Relaxed crystal structures

AlSbO3 (R-3), relaxed in HSE06+D3:
{"group": "R-3", "cell": {"a": 4.841, "c": 19.676}, "sites": [["Al", "6c", 0, 0, 0.1667], ["Sb", "6c", 0, 0, 0.3985], ["O", "18f", 0.0005, 0.3527, 0.5527]]}

GaAlO3 (R-3), relaxed in HSE06+D3:
{"group": "R-3", "cell": {"a": 4.834, "c": 13.141}, "sites": [["Ga", "6c", 0, 0, 0.3585], ["Al", "6c", 0, 0, 0.151], ["O", "18f", 0.3103, 0.0105, 0.2473]]}

MgGeO3 (R-3), relaxed in HSE06+D3:
{"group": "R-3", "cell": {"a": 4.904, "c": 13.614}, "sites": [["Mg", "6c", 0, 0, 0.3584], ["Ge", "6c", 0, 0, 0.1537], ["O", "18f", 0.3157, 0.0247, 0.2441]]}

ZnSiO3 (R-3), relaxed in HSE06+D3:
{"group": "R-3", "cell": {"a": 4.716, "c": 13.663}, "sites": [["Zn", "6c", 0, 0, 0.3671], ["Si", "6c", 0, 0, 0.1602], ["O", "18f", 0.3242, 0.0394, 0.2388]]}

ScAlO3 (R-3), relaxed in HSE06+D3:
{"group": "R-3", "cell": {"a": 4.993, "c": 13.586}, "sites": [["Sc", "6c", 0, 0, 0.3615], ["Al", "6c", 0, 0, 0.153], ["O", "18f", 0.3143, 0.0255, 0.2448]]}

ScGaO3 (R-3), relaxed in HSE06+D3:
{"group": "R-3", "cell": {"a": 5.122, "c": 13.72}, "sites": [["Sc", "6c", 0, 0, 0.3588], ["Ga", "6c", 0, 0, 0.1479], ["O", "18f", 0.3095, 0.0155, 0.2472]]}

ZnHfO3 (R-3), relaxed in HSE06+D3:
{"group": "R-3", "cell": {"a": 5.312, "c": 13.929}, "sites": [["Zn", "6c", 0, 0, 0.3621], ["Hf", "6c", 0, 0, 0.1457], ["O", "18f", 0.3047, 0.0055, 0.2479]]}

MgSnO3 (R-3), relaxed in HSE06+D3:
{"group": "R-3", "cell": {"a": 5.219, "c": 13.947}, "sites": [["Mg", "6c", 0, 0, 0.3565], ["Sn", "6c", 0, 0, 0.1474], ["O", "18f", 0.3032, 0.0051, 0.2488]]}

ScInO3 (R-3), relaxed in HSE06+D3:
{"group": "R-3", "cell": {"a": 5.376, "c": 14.256}, "sites": [["In", "6c", 0, 0, 0.3584], ["Sc", "6c", 0, 0, 0.1456], ["O", "18f", 0.3026, 0.0079, 0.2481]]}

CdHfO3 (R-3), relaxed in HSE06+D3:
{"group": "R-3", "cell": {"a": 5.491, "c": 14.792}, "sites": [["Cd", "6c", 0, 0, 0.3648], ["Hf", "6c", 0, 0, 0.1504], ["O", "18f", 0.3119, 0.0292, 0.2435]]}

MgSiO3 (R-3), relaxed in HSE06+D3:
{"group": "R-3", "cell": {"a": 4.692, "c": 13.424}, "sites": [["Mg", "6c", 0, 0, 0.3595], ["Si", "6c", 0, 0, 0.1579], ["O", "18f", 0.322, 0.0358, 0.2405]]}

YInO3 (R-3), relaxed in HSE06+D3:
{"group": "R-3", "cell": {"a": 5.6, "c": 14.656}, "sites": [["Y", "6c", 0, 0, 0.3609], ["In", "6c", 0, 0, 0.1452], ["O", "18f", 0.3013, 0.012, 0.2487]]}

MgTiO3 (R-3), relaxed in HSE06+D3:
{"group": "R-3", "cell": {"a": 5.005, "c": 13.705}, "sites": [["Mg", "6c", 0, 0, 0.3552], ["Ti", "6c", 0, 0, 0.1448], ["O", "18f", 0.315, 0.0203, 0.2466]]}

MgHfO3 (R-3), relaxed in HSE06+D3:
{"group": "R-3", "cell": {"a": 5.271, "c": 13.964}, "sites": [["Mg", "6c", 0, 0, 0.3553], ["Hf", "6c", 0, 0, 0.1434], ["O", "18f", 0.3017, 0.0041, 0.2489]]}

LuYO3 (R-3), relaxed in HSE06+D3:
{"group": "R-3", "cell": {"a": 5.673, "c": 14.812}, "sites": [["Y", "6c", 0, 0, 0.3596], ["Lu", "6c", 0, 0, 0.1434], ["O", "18f", 0.296, 0.0055, 0.2494]]}
